Relaxed structures from a DFT study of CH2CH adsorbed on Co/Si-terminated CoSi2(110)

They can include metastable forms and reference structures, such as a clean host or a free molecule. Learned potentials proposed many of the starting structures, and made any amorphous part.

A slab (C2Co30H3Si60), relaxed in rev-vdW-DF2 with the first 54 atoms held:
95
Lattice="11.3475 0 0 -3.7825 10.6985 0 0 0 22.5" pbc="T T F"
Co 0 0 6
Si 6.935 0.446 6
Si 9.456 1.337 6
Co 5.043 1.783 6
Si 0.63 2.229 6
Si 3.152 3.12 6
Co -1.261 3.566 6
Si 5.674 4.012 6
Si 8.195 4.904 6
Co 3.783 5.349 6
Si -0.63 5.795 6
Si 1.891 6.687 6
Co -2.522 7.132 6
Si 4.413 7.578 6
Si 6.935 8.47 6
Co 2.522 8.915 6
Si -1.891 9.361 6
Si 0.63 10.253 6
Si 1.261 0.446 7.891
Co 8.195 0.892 7.891
Si 3.783 1.337 7.891
Si 6.304 2.229 7.891
Co 1.891 2.675 7.891
Si 8.826 3.12 7.891
Si 0 4.012 7.891
Co 6.935 4.458 7.891
Si 2.522 4.904 7.891
Si 5.043 5.795 7.891
Co 0.63 6.241 7.891
Si 7.565 6.687 7.891
Si -1.261 7.578 7.891
Co 5.674 8.024 7.891
Si 1.261 8.47 7.891
Si 3.782 9.361 7.891
Co -0.63 9.807 7.891
Si 6.304 10.253 7.891
Co 0 0 9.783
Si 6.935 0.446 9.783
Si 9.456 1.337 9.783
Co 5.043 1.783 9.783
Si 0.63 2.229 9.783
Si 3.152 3.12 9.783
Co -1.261 3.566 9.783
Si 5.674 4.012 9.783
Si 8.195 4.904 9.783
Co 3.783 5.349 9.783
Si -0.63 5.795 9.783
Si 1.891 6.687 9.783
Co -2.522 7.132 9.783
Si 4.413 7.578 9.783
Si 6.935 8.47 9.783
Co 2.522 8.915 9.783
Si -1.891 9.361 9.783
Si 0.63 10.253 9.783
Co 8.2 0.875 11.615
Co 1.906 2.677 11.611
Co 0.64 6.235 11.628
Co -0.672 9.824 11.617
Si 3.794 1.336 11.704
Si 6.295 2.2 11.704
Si 8.845 3.118 11.685
Si 0.004 3.996 11.694
Co 6.934 4.437 11.664
Si 2.534 4.9 11.693
Si 5.042 5.792 11.684
Si 7.575 6.658 11.666
Si -1.252 7.583 11.663
Co 5.699 8.043 11.748
Si 1.236 8.486 11.683
Si 3.756 9.368 11.699
Si 6.342 10.269 11.737
Si 1.21 0.47 11.75
Si 9.345 1.375 13.509
Si 5.635 3.987 13.504
Si 8.263 4.917 13.513
Si -0.623 5.776 13.525
Si 1.854 6.685 13.547
Co -2.493 7.143 13.506
Si 4.294 7.548 13.457
Si -1.892 9.392 13.538
Si 6.969 0.463 13.555
Co 5.042 1.744 13.574
Si 0.761 2.297 13.585
Si 3.129 3.089 13.565
Co -1.224 3.524 13.574
Co 3.77 5.334 13.56
Si 6.981 8.438 13.628
Co 2.459 8.94 13.557
Si 0.518 10.222 13.575
Co -0.024 0.161 13.719
C 6.531 9.6 15.017
H 5.476 9.84 15.198
C 7.527 10.261 15.757
H -2.863 9.784 15.979
H 11.028 0.359 16.453

A slab (C2Co30H3Si60), relaxed in rev-vdW-DF2 with the first 54 atoms held:
95
Lattice="11.3475 0 0 -3.7825 10.6985 0 0 0 22.5" pbc="T T F"
Co 0 0 6
Si 6.935 0.446 6
Si 9.456 1.337 6
Co 5.043 1.783 6
Si 0.63 2.229 6
Si 3.152 3.12 6
Co -1.261 3.566 6
Si 5.674 4.012 6
Si 8.195 4.904 6
Co 3.783 5.349 6
Si -0.63 5.795 6
Si 1.891 6.687 6
Co -2.522 7.132 6
Si 4.413 7.578 6
Si 6.935 8.47 6
Co 2.522 8.915 6
Si -1.891 9.361 6
Si 0.63 10.253 6
Si 1.261 0.446 7.891
Co 8.195 0.892 7.891
Si 3.783 1.337 7.891
Si 6.304 2.229 7.891
Co 1.891 2.675 7.891
Si 8.826 3.12 7.891
Si 0 4.012 7.891
Co 6.935 4.458 7.891
Si 2.522 4.904 7.891
Si 5.043 5.795 7.891
Co 0.63 6.241 7.891
Si 7.565 6.687 7.891
Si -1.261 7.578 7.891
Co 5.674 8.024 7.891
Si 1.261 8.47 7.891
Si 3.782 9.361 7.891
Co -0.63 9.807 7.891
Si 6.304 10.253 7.891
Co 0 0 9.783
Si 6.935 0.446 9.783
Si 9.456 1.337 9.783
Co 5.043 1.783 9.783
Si 0.63 2.229 9.783
Si 3.152 3.12 9.783
Co -1.261 3.566 9.783
Si 5.674 4.012 9.783
Si 8.195 4.904 9.783
Co 3.783 5.349 9.783
Si -0.63 5.795 9.783
Si 1.891 6.687 9.783
Co -2.522 7.132 9.783
Si 4.413 7.578 9.783
Si 6.935 8.47 9.783
Co 2.522 8.915 9.783
Si -1.891 9.361 9.783
Si 0.63 10.253 9.783
Co 8.174 0.895 11.62
Co 6.926 4.451 11.616
Co 0.605 6.226 11.643
Co 5.701 8.02 11.596
Si 1.248 0.432 11.691
Si 3.808 1.331 11.701
Si 6.276 2.226 11.728
Co 1.903 2.676 11.734
Si 8.812 3.12 11.689
Si -0.03 4.01 11.693
Si 2.516 4.943 11.663
Si 5.043 5.798 11.688
Si 7.575 6.672 11.694
Si -1.281 7.576 11.697
Si 1.28 8.431 11.662
Si 3.802 9.351 11.67
Si 6.29 10.256 11.681
Co -0.599 9.821 11.751
Si 0.466 2.189 13.425
Si 6.938 0.42 13.542
Si 3.264 3.22 13.457
Co 3.778 5.391 13.549
Si -0.644 5.79 13.522
Si 1.882 6.678 13.53
Si 4.49 7.602 13.527
Co 2.569 8.864 13.502
Si -1.991 9.323 13.484
Si 9.355 1.316 13.573
Co 5.02 1.824 13.65
Co 10.028 3.571 13.567
Si 5.709 4.07 13.567
Si 8.107 4.875 13.561
Co 8.801 7.103 13.573
Si 6.869 8.425 13.566
Co 7.507 10.676 13.557
Si 0.684 10.101 13.653
H 2.455 1.511 14.899
C 4.401 0.608 15.076
C 3.509 1.742 15.149
H 5.101 0.434 15.901
H 3.599 2.392 16.028

A slab (C2Co30H3Si60), relaxed in rev-vdW-DF2 with the first 54 atoms held:
95
Lattice="11.3475 0 0 -3.7825 10.6985 0 0 0 22.5" pbc="T T F"
Co 0 0 6
Si 6.935 0.446 6
Si 9.456 1.337 6
Co 5.043 1.783 6
Si 0.63 2.229 6
Si 3.152 3.12 6
Co -1.261 3.566 6
Si 5.674 4.012 6
Si 8.195 4.904 6
Co 3.783 5.349 6
Si -0.63 5.795 6
Si 1.891 6.687 6
Co -2.522 7.132 6
Si 4.413 7.578 6
Si 6.935 8.47 6
Co 2.522 8.915 6
Si -1.891 9.361 6
Si 0.63 10.253 6
Si 1.261 0.446 7.891
Co 8.195 0.892 7.891
Si 3.783 1.337 7.891
Si 6.304 2.229 7.891
Co 1.891 2.675 7.891
Si 8.826 3.12 7.891
Si 0 4.012 7.891
Co 6.935 4.458 7.891
Si 2.522 4.904 7.891
Si 5.043 5.795 7.891
Co 0.63 6.241 7.891
Si 7.565 6.687 7.891
Si -1.261 7.578 7.891
Co 5.674 8.024 7.891
Si 1.261 8.47 7.891
Si 3.782 9.361 7.891
Co -0.63 9.807 7.891
Si 6.304 10.253 7.891
Co 0 0 9.783
Si 6.935 0.446 9.783
Si 9.456 1.337 9.783
Co 5.043 1.783 9.783
Si 0.63 2.229 9.783
Si 3.152 3.12 9.783
Co -1.261 3.566 9.783
Si 5.674 4.012 9.783
Si 8.195 4.904 9.783
Co 3.783 5.349 9.783
Si -0.63 5.795 9.783
Si 1.891 6.687 9.783
Co -2.522 7.132 9.783
Si 4.413 7.578 9.783
Si 6.935 8.47 9.783
Co 2.522 8.915 9.783
Si -1.891 9.361 9.783
Si 0.63 10.253 9.783
Co 8.186 0.885 11.616
Co 1.867 2.66 11.64
Co 6.961 4.454 11.595
Co 5.652 8.026 11.62
Si 1.232 0.444 11.693
Si 3.777 1.377 11.664
Si 6.302 2.232 11.69
Si 8.836 3.106 11.693
Si -0.019 4.009 11.695
Si 2.542 4.864 11.663
Si 5.062 5.783 11.672
Si 7.551 6.689 11.68
Si -1.273 7.565 11.69
Si 1.287 8.464 11.702
Si 3.754 9.358 11.729
Co -0.618 9.808 11.733
Si 6.289 10.252 11.688
Co 0.662 6.255 11.751
Si -2.056 9.322 13.424
Si 0.623 2.226 13.525
Si 3.132 3.108 13.534
Si 5.758 4.038 13.531
Co 3.831 5.292 13.506
Si -0.731 5.757 13.483
Si 4.417 7.55 13.543
Si 0.742 10.353 13.458
Co 11.288 0.007 13.565
Si 6.969 0.505 13.568
Si 9.366 1.308 13.562
Co 5.036 1.829 13.552
Co 10.064 3.535 13.571
Si 8.133 4.858 13.566
Co 8.769 7.11 13.555
Si 6.833 8.45 13.573
Si 1.946 6.534 13.651
Co 2.498 8.956 13.65
H -0.067 8.639 14.895
C 1.881 7.74 15.075
C 0.987 8.871 15.148
H 2.581 7.565 15.899
H 1.074 9.519 16.029

A slab (C2Co30H3Si60), relaxed in rev-vdW-DF2 with the first 54 atoms held:
95
Lattice="11.3475 0 0 -3.7825 10.6985 0 0 0 22.5" pbc="T T F"
Co 0 0 6
Si 6.935 0.446 6
Si 9.456 1.337 6
Co 5.043 1.783 6
Si 0.63 2.229 6
Si 3.152 3.12 6
Co -1.261 3.566 6
Si 5.674 4.012 6
Si 8.195 4.904 6
Co 3.783 5.349 6
Si -0.63 5.795 6
Si 1.891 6.687 6
Co -2.522 7.132 6
Si 4.413 7.578 6
Si 6.935 8.47 6
Co 2.522 8.915 6
Si -1.891 9.361 6
Si 0.63 10.253 6
Si 1.261 0.446 7.891
Co 8.195 0.892 7.891
Si 3.783 1.337 7.891
Si 6.304 2.229 7.891
Co 1.891 2.675 7.891
Si 8.826 3.12 7.891
Si 0 4.012 7.891
Co 6.935 4.458 7.891
Si 2.522 4.904 7.891
Si 5.043 5.795 7.891
Co 0.63 6.241 7.891
Si 7.565 6.687 7.891
Si -1.261 7.578 7.891
Co 5.674 8.024 7.891
Si 1.261 8.47 7.891
Si 3.782 9.361 7.891
Co -0.63 9.807 7.891
Si 6.304 10.253 7.891
Co 0 0 9.783
Si 6.935 0.446 9.783
Si 9.456 1.337 9.783
Co 5.043 1.783 9.783
Si 0.63 2.229 9.783
Si 3.152 3.12 9.783
Co -1.261 3.566 9.783
Si 5.674 4.012 9.783
Si 8.195 4.904 9.783
Co 3.783 5.349 9.783
Si -0.63 5.795 9.783
Si 1.891 6.687 9.783
Co -2.522 7.132 9.783
Si 4.413 7.578 9.783
Si 6.935 8.47 9.783
Co 2.522 8.915 9.783
Si -1.891 9.361 9.783
Si 0.63 10.253 9.783
Co 1.844 2.692 11.649
Co 0.616 6.224 11.634
Co 5.664 8.009 11.64
Co -0.607 9.808 11.619
Si 1.282 0.445 11.667
Co 8.21 0.899 11.659
Si 3.762 1.352 11.673
Si 6.296 2.212 11.717
Si 8.82 3.113 11.691
Si -0.064 4.002 11.748
Co 6.937 4.456 11.659
Si 2.521 4.912 11.695
Si 5.021 5.79 11.702
Si 7.572 6.71 11.669
Si -1.264 7.576 11.697
Si 1.27 8.46 11.693
Si 3.774 9.375 11.721
Si 6.328 10.223 11.673
Si 9.551 1.238 13.495
Co 4.96 1.805 13.534
Si 5.619 4.022 13.512
Si 8.185 4.996 13.455
Si 4.411 7.6 13.536
Si 6.945 8.462 13.509
Co -3.678 10.659 13.517
Si 6.946 0.487 13.633
Si 0.613 2.221 13.574
Si 3.085 3.141 13.55
Co 3.754 5.368 13.581
Si -0.615 5.758 13.55
Si 1.832 6.669 13.555
Co -2.514 7.144 13.573
Co 2.498 8.898 13.553
Si -1.79 9.359 13.551
Si 0.623 10.254 13.577
Co 9.927 3.525 13.675
C 8.287 1.047 14.886
C 8.631 2.529 15.075
H 7.725 3.155 15.162
H 8.448 0.396 15.754
H 9.282 2.682 15.95
